Relaxed crystal structures

TiTe (P63/mmc), no spin, relaxed in r2SCAN:
{"group": "P6_3/mmc", "cell": {"a": 3.704, "c": 7.181}, "sites": [["Ti", "2a", 0, 0, 0], ["Te", "2c", "1/3", "2/3", 0.25]]}

TiHgB (P63/mmc), relaxed in r2SCAN:
{"group": "P6_3/mmc", "cell": {"a": 3.087, "c": 20.574}, "sites": [["Ti", "4f", "1/3", "2/3", 0.176], ["B", "2b", 0, 0, 0.25], ["B", "2d", "1/3", "2/3", 0.75], ["Hg", "4f", "1/3", "2/3", 0.5631]]}

TiPbB (P63/mmc), no spin, relaxed in r2SCAN:
{"group": "P6_3/mmc", "cell": {"a": 3.144, "c": 24.199}, "sites": [["Ti", "4f", "1/3", "2/3", 0.1875], ["B", "2b", 0, 0, 0.25], ["B", "2d", "1/3", "2/3", 0.75], ["Pb", "4f", "1/3", "2/3", 0.5804]]}

TiInB (P63/mmc), relaxed in r2SCAN:
{"group": "P6_3/mmc", "cell": {"a": 3.13, "c": 20.573}, "sites": [["Ti", "4f", "1/3", "2/3", 0.1769], ["B", "2b", 0, 0, 0.25], ["B", "2d", "1/3", "2/3", 0.75], ["In", "4f", "1/3", "2/3", 0.5635]]}

MgTiB (P63/mmc), no spin, relaxed in r2SCAN:
{"group": "P6_3/mmc", "cell": {"a": 3.053, "c": 21.525}, "sites": [["Ti", "4f", "1/3", "2/3", 0.1784], ["B", "2b", 0, 0, 0.25], ["B", "2d", "1/3", "2/3", 0.75], ["Mg", "4f", "1/3", "2/3", 0.5618]]}

TiCdB (P63/mmc), relaxed in r2SCAN:
{"group": "P6_3/mmc", "cell": {"a": 3.05, "c": 20.974}, "sites": [["Ti", "4f", "1/3", "2/3", 0.1766], ["B", "2b", 0, 0, 0.25], ["B", "2d", "1/3", "2/3", 0.75], ["Cd", "4f", "1/3", "2/3", 0.5611]]}

TiZnGe (P63/mmc), relaxed in r2SCAN:
{"group": "P6_3/mmc", "cell": {"a": 4.265, "c": 5.812}, "sites": [["Ti", "2a", 0, 0, 0], ["Ge", "2c", "1/3", "2/3", 0.25], ["Zn", "2d", "1/3", "2/3", 0.75]]}
